Relaxed structures from a DFT study of the etch step (*Si)2(*SiH)GeF + HF(g) + H2O(g) → (*Si)2GeF2 + *SiH2 + H2O(g) (HF breaking the Ge-Si dimer bond, with H2O as the proton's relay; Ge in place of the reacting Si atom) on Si(100)-(2×1), with one H on each dimer atom

They can include metastable forms and reference structures, such as a clean host or a free molecule. Learned potentials proposed many of the starting structures, and made any amorphous part.

A slab (F2GeH26OSi55), relaxed in r2SCAN+rVV10 with the first 32 atoms held:
85
Lattice="10.8715 0 0 0 10.8715 0 0 0 25" pbc="T T F"
H 0.806 0.806 6.005
H 6.239 0.804 6
H 1.912 1.912 6.005
H 7.35 1.914 6
H 3.524 3.524 6.005
H 8.957 3.522 6
H 4.63 4.63 6.005
H 10.068 4.632 6
H 0.804 6.239 6
H 6.242 6.242 6.005
H 7.348 7.348 6.005
H 1.914 7.35 6
H 3.522 8.957 6
H 8.959 8.959 6.005
H 4.632 10.068 6
H 10.066 10.066 6.005
Si 0 0 6.928
Si 5.436 0 6.928
Si 2.718 2.718 6.928
Si 8.154 2.718 6.928
Si 0 5.436 6.928
Si 5.436 5.436 6.928
Si 2.718 8.154 6.928
Si 8.154 8.154 6.928
Si 4.077 1.359 8.287
Si 9.513 1.359 8.287
Si 1.359 4.077 8.287
Si 6.795 4.077 8.287
Si 4.077 6.795 8.287
Si 9.513 6.795 8.287
Si 1.359 9.513 8.287
Si 6.795 9.513 8.287
Si 8.127 0.024 9.643
Si 5.456 2.695 9.647
Si 10.853 2.741 9.645
Si 8.178 5.412 9.639
Si 2.696 5.455 9.644
Si 0.023 8.128 9.643
Si 5.412 8.178 9.643
Si 2.74 10.855 9.642
Si 1.364 1.364 10.927
Si 4.071 4.073 10.927
Si 6.799 6.795 10.912
Si 9.512 9.512 10.911
Si 6.791 1.359 11.088
Si 9.511 4.074 11.078
Si 1.359 6.787 11.083
Si 4.078 9.523 11.077
Si 5.445 5.431 12.227
Si 8.155 8.154 12.229
Si 10.869 10.87 12.225
Si 2.724 2.714 12.265
Si 5.431 0.002 12.494
Si 8.159 2.716 12.481
Si 10.862 5.433 12.485
Si 2.711 8.168 12.464
Si 9.59 1.277 13.719
Si 1.381 3.968 13.743
Si 6.725 4.147 13.724
Si 4.184 6.772 13.685
Si 9.433 6.872 13.724
Si 6.878 9.439 13.722
Si 1.282 9.593 13.712
Si 4 1.422 13.767
Ge 3.26 4.926 14.881
Si 7.648 5.94 14.943
Si 5.958 7.655 14.946
Si 10.371 8.659 14.936
Si 8.667 10.361 14.939
Si 2.204 0.479 14.975
Si 0.492 2.172 14.978
Si 4.988 3.183 14.983
H 2.567 0.018 16.34
H 8.027 5.564 16.338
H 5.558 8.029 16.334
H 10.753 8.281 16.329
H 8.289 10.74 16.332
H 0.065 2.559 16.351
H 5.391 2.864 16.377
F 2.813 5.564 16.508
F 2.803 2.511 17.196
H 2.276 3.126 17.731
H 1.879 4.954 17.8
O 1.499 4.271 18.386
H 1.805 4.482 19.272

A slab (F2GeH26OSi55), relaxed in r2SCAN+rVV10 with the first 32 atoms held:
85
Lattice="10.8715 0 0 0 10.8715 0 0 0 25" pbc="T T F"
H 0.806 0.806 6.005
H 6.239 0.804 6
H 1.912 1.912 6.005
H 7.35 1.914 6
H 3.524 3.524 6.005
H 8.957 3.522 6
H 4.63 4.63 6.005
H 10.068 4.632 6
H 0.804 6.239 6
H 6.242 6.242 6.005
H 7.348 7.348 6.005
H 1.914 7.35 6
H 3.522 8.957 6
H 8.959 8.959 6.005
H 4.632 10.068 6
H 10.066 10.066 6.005
Si 0 0 6.928
Si 5.436 0 6.928
Si 2.718 2.718 6.928
Si 8.154 2.718 6.928
Si 0 5.436 6.928
Si 5.436 5.436 6.928
Si 2.718 8.154 6.928
Si 8.154 8.154 6.928
Si 4.077 1.359 8.287
Si 9.513 1.359 8.287
Si 1.359 4.077 8.287
Si 6.795 4.077 8.287
Si 4.077 6.795 8.287
Si 9.513 6.795 8.287
Si 1.359 9.513 8.287
Si 6.795 9.513 8.287
Si 8.131 0.024 9.647
Si 5.458 2.696 9.649
Si 10.848 2.739 9.642
Si 8.173 5.41 9.64
Si 2.696 5.458 9.644
Si 0.023 8.131 9.643
Si 5.415 8.176 9.641
Si 2.741 10.853 9.639
Si 1.359 1.358 10.918
Si 4.077 4.082 10.927
Si 6.794 6.791 10.917
Si 9.517 9.515 10.92
Si 6.799 1.363 11.091
Si 9.495 4.061 11.076
Si 1.359 6.792 11.081
Si 4.087 9.526 11.071
Si 10.87 0.007 12.24
Si 2.715 2.719 12.238
Si 5.446 5.432 12.248
Si 8.158 8.147 12.227
Si 5.445 0.002 12.491
Si 8.153 2.709 12.511
Si 10.848 5.426 12.457
Si 2.724 8.175 12.457
Si 4.005 1.439 13.732
Si 1.366 3.974 13.701
Si 4.172 6.779 13.699
Si 9.433 6.851 13.712
Si 6.894 9.438 13.725
Si 1.296 9.586 13.711
Si 9.585 1.265 13.754
Si 6.722 4.149 13.758
Si 2.209 0.507 14.94
Ge 3.2 4.945 14.876
Si 5.963 7.655 14.943
Si 10.405 8.612 14.92
Si 8.716 10.307 14.945
Si 0.492 2.199 14.971
Si 4.926 3.228 14.955
Si 7.656 5.94 14.965
F 7.616 2.161 16.19
H 2.608 0.121 16.333
H 5.572 8.057 16.333
H 10.784 8.233 16.312
H 0.135 2.588 16.363
H 5.154 2.947 16.397
H 8.039 5.584 16.361
H 8.394 10.576 16.373
H 6.981 1.514 16.493
F 2.754 5.401 16.52
H 6.025 10.348 16.722
H 4.943 0.573 16.78
O 5.877 0.402 16.948

A slab (F2GeH26OSi55), relaxed in r2SCAN+rVV10 with the first 32 atoms held:
85
Lattice="10.8715 0 0 0 10.8715 0 0 0 25" pbc="T T F"
H 0.806 0.806 6.005
H 6.239 0.804 6
H 1.912 1.912 6.005
H 7.35 1.914 6
H 3.524 3.524 6.005
H 8.957 3.522 6
H 4.63 4.63 6.005
H 10.068 4.632 6
H 0.804 6.239 6
H 6.242 6.242 6.005
H 7.348 7.348 6.005
H 1.914 7.35 6
H 3.522 8.957 6
H 8.959 8.959 6.005
H 4.632 10.068 6
H 10.066 10.066 6.005
Si 0 0 6.928
Si 5.436 0 6.928
Si 2.718 2.718 6.928
Si 8.154 2.718 6.928
Si 0 5.436 6.928
Si 5.436 5.436 6.928
Si 2.718 8.154 6.928
Si 8.154 8.154 6.928
Si 4.077 1.359 8.287
Si 9.513 1.359 8.287
Si 1.359 4.077 8.287
Si 6.795 4.077 8.287
Si 4.077 6.795 8.287
Si 9.513 6.795 8.287
Si 1.359 9.513 8.287
Si 6.795 9.513 8.287
Si 8.127 0.024 9.642
Si 5.457 2.695 9.647
Si 10.854 2.74 9.644
Si 8.176 5.413 9.64
Si 2.696 5.455 9.645
Si 0.024 8.129 9.643
Si 5.412 8.178 9.642
Si 2.74 10.853 9.642
Si 1.367 1.363 10.926
Si 4.071 4.072 10.927
Si 6.796 6.796 10.914
Si 9.51 9.513 10.912
Si 6.791 1.357 11.088
Si 9.513 4.076 11.076
Si 1.36 6.79 11.083
Si 4.079 9.52 11.078
Si 10.867 0.001 12.224
Si 5.438 5.436 12.229
Si 8.156 8.152 12.232
Si 2.73 2.708 12.263
Si 5.43 0.001 12.495
Si 8.158 2.717 12.477
Si 10.866 5.432 12.481
Si 2.714 8.167 12.469
Si 9.592 1.284 13.72
Si 1.393 3.973 13.729
Si 6.724 4.15 13.714
Si 4.169 6.758 13.702
Si 9.438 6.869 13.724
Si 6.876 9.438 13.724
Si 1.279 9.595 13.71
Si 4.008 1.42 13.771
Ge 3.247 4.915 14.921
Si 7.657 5.93 14.943
Si 5.964 7.638 14.931
Si 10.379 8.652 14.941
Si 8.678 10.355 14.924
Si 2.199 0.488 14.964
Si 0.497 2.189 14.969
Si 4.99 3.188 14.973
H 2.521 0.045 16.346
H 8.025 5.558 16.339
H 5.574 7.996 16.334
H 10.754 8.285 16.337
H 8.31 10.737 16.329
H 0.103 2.574 16.353
H 5.404 2.889 16.368
F 2.798 5.429 16.541
O 5.386 0.003 16.694
H 6.337 0.122 16.807
H 5.237 9.927 16.802
H 4.38 1.024 17.526
F 3.78 1.634 17.93

A slab (F2GeH26OSi55), relaxed in r2SCAN+rVV10 with the first 32 atoms held:
85
Lattice="10.8715 0 0 0 10.8715 0 0 0 25" pbc="T T F"
H 0.806 0.806 6.005
H 6.239 0.804 6
H 1.912 1.912 6.005
H 7.35 1.914 6
H 3.524 3.524 6.005
H 8.957 3.522 6
H 4.63 4.63 6.005
H 10.068 4.632 6
H 0.804 6.239 6
H 6.242 6.242 6.005
H 7.348 7.348 6.005
H 1.914 7.35 6
H 3.522 8.957 6
H 8.959 8.959 6.005
H 4.632 10.068 6
H 10.066 10.066 6.005
Si 0 0 6.928
Si 5.436 0 6.928
Si 2.718 2.718 6.928
Si 8.154 2.718 6.928
Si 0 5.436 6.928
Si 5.436 5.436 6.928
Si 2.718 8.154 6.928
Si 8.154 8.154 6.928
Si 4.077 1.359 8.287
Si 9.513 1.359 8.287
Si 1.359 4.077 8.287
Si 6.795 4.077 8.287
Si 4.077 6.795 8.287
Si 9.513 6.795 8.287
Si 1.359 9.513 8.287
Si 6.795 9.513 8.287
Si 8.131 0.024 9.646
Si 5.458 2.696 9.649
Si 10.848 2.739 9.642
Si 8.173 5.41 9.64
Si 2.696 5.458 9.644
Si 0.023 8.131 9.643
Si 5.415 8.175 9.641
Si 2.741 10.853 9.639
Si 1.36 1.359 10.918
Si 4.078 4.082 10.927
Si 6.794 6.791 10.917
Si 9.517 9.515 10.92
Si 6.799 1.363 11.091
Si 9.496 4.062 11.076
Si 1.359 6.792 11.081
Si 4.086 9.524 11.07
Si -0.001 0.007 12.239
Si 2.716 2.719 12.239
Si 5.446 5.432 12.248
Si 8.159 8.148 12.228
Si 5.444 0.001 12.488
Si 8.153 2.71 12.51
Si 10.848 5.426 12.458
Si 2.724 8.175 12.458
Si 4.005 1.437 13.732
Si 1.367 3.974 13.702
Si 4.173 6.779 13.698
Si 9.433 6.852 13.712
Si 6.892 9.438 13.725
Si 1.295 9.587 13.711
Si 9.586 1.266 13.752
Si 6.723 4.149 13.757
Si 2.209 0.507 14.941
Ge 3.201 4.945 14.876
Si 5.963 7.656 14.944
Si 10.404 8.613 14.92
Si 8.716 10.309 14.941
Si 0.493 2.198 14.97
Si 4.927 3.227 14.952
Si 7.656 5.94 14.965
F 7.685 2.231 16.198
H 2.607 0.122 16.334
H 5.572 8.057 16.333
H 10.782 8.237 16.313
H 0.135 2.587 16.362
H 5.164 2.949 16.394
H 8.038 5.585 16.36
H 8.397 10.589 16.368
H 7.058 1.587 16.518
F 2.76 5.398 16.522
H 6.099 10.43 16.759
H 5.03 0.662 16.883
O 5.965 0.476 17.022

A slab (F2GeH24Si55), relaxed in r2SCAN+rVV10 with the first 32 atoms held:
82
Lattice="10.8715 0 0 0 10.8715 0 0 0 25" pbc="T T F"
H 0.806 0.806 6.005
H 6.239 0.804 6
H 1.912 1.912 6.005
H 7.35 1.914 6
H 3.524 3.524 6.005
H 8.957 3.522 6
H 4.63 4.63 6.005
H 10.068 4.632 6
H 0.804 6.239 6
H 6.242 6.242 6.005
H 7.348 7.348 6.005
H 1.914 7.35 6
H 3.522 8.957 6
H 8.959 8.959 6.005
H 4.632 10.068 6
H 10.066 10.066 6.005
Si 0 0 6.928
Si 5.436 0 6.928
Si 2.718 2.718 6.928
Si 8.154 2.718 6.928
Si 0 5.436 6.928
Si 5.436 5.436 6.928
Si 2.718 8.154 6.928
Si 8.154 8.154 6.928
Si 4.077 1.359 8.287
Si 9.513 1.359 8.287
Si 1.359 4.077 8.287
Si 6.795 4.077 8.287
Si 4.077 6.795 8.287
Si 9.513 6.795 8.287
Si 1.359 9.513 8.287
Si 6.795 9.513 8.287
Si 8.131 0.022 9.644
Si 5.46 2.693 9.647
Si 10.867 2.735 9.644
Si 8.161 5.42 9.638
Si 2.692 5.461 9.645
Si 0.023 8.131 9.646
Si 5.419 8.158 9.644
Si 2.734 10.865 9.638
Si 4.074 4.08 10.919
Si 9.513 9.512 10.92
Si 1.382 1.375 10.954
Si 9.51 4.08 11.039
Si 6.778 6.772 10.954
Si 4.073 9.515 11.039
Si 6.797 1.357 11.086
Si 1.359 6.794 11.09
Si 0.005 0.002 12.237
Si 8.152 8.149 12.237
Si 2.761 2.741 12.289
Si 5.412 5.392 12.288
Si 8.182 2.734 12.452
Si 10.828 5.439 12.457
Si 2.715 8.197 12.456
Si 5.42 10.843 12.452
Si 9.582 1.284 13.712
Si 4.029 1.394 13.74
Si 1.331 3.956 13.7
Si 6.76 4.125 13.739
Si 4.198 6.823 13.698
Si 9.434 6.882 13.738
Si 6.87 9.443 13.714
Si 1.271 9.591 13.737
Ge 2.642 5.514 14.939
Si 8.655 10.371 14.922
Si 2.215 0.494 14.959
Si 0.486 2.174 14.973
Si 7.659 5.938 14.959
Si 5.979 7.667 14.973
Si 10.352 8.674 14.96
Si 5.542 2.613 15.064
H 6.532 1.624 15.58
F 1.479 6.676 15.571
H 4.895 3.261 16.23
H 8.275 10.752 16.314
H 2.584 0.115 16.354
H 0.105 2.577 16.356
H 8.037 5.568 16.354
H 5.574 8.047 16.356
H 10.655 8.371 16.382
F 3.25 4.907 16.454
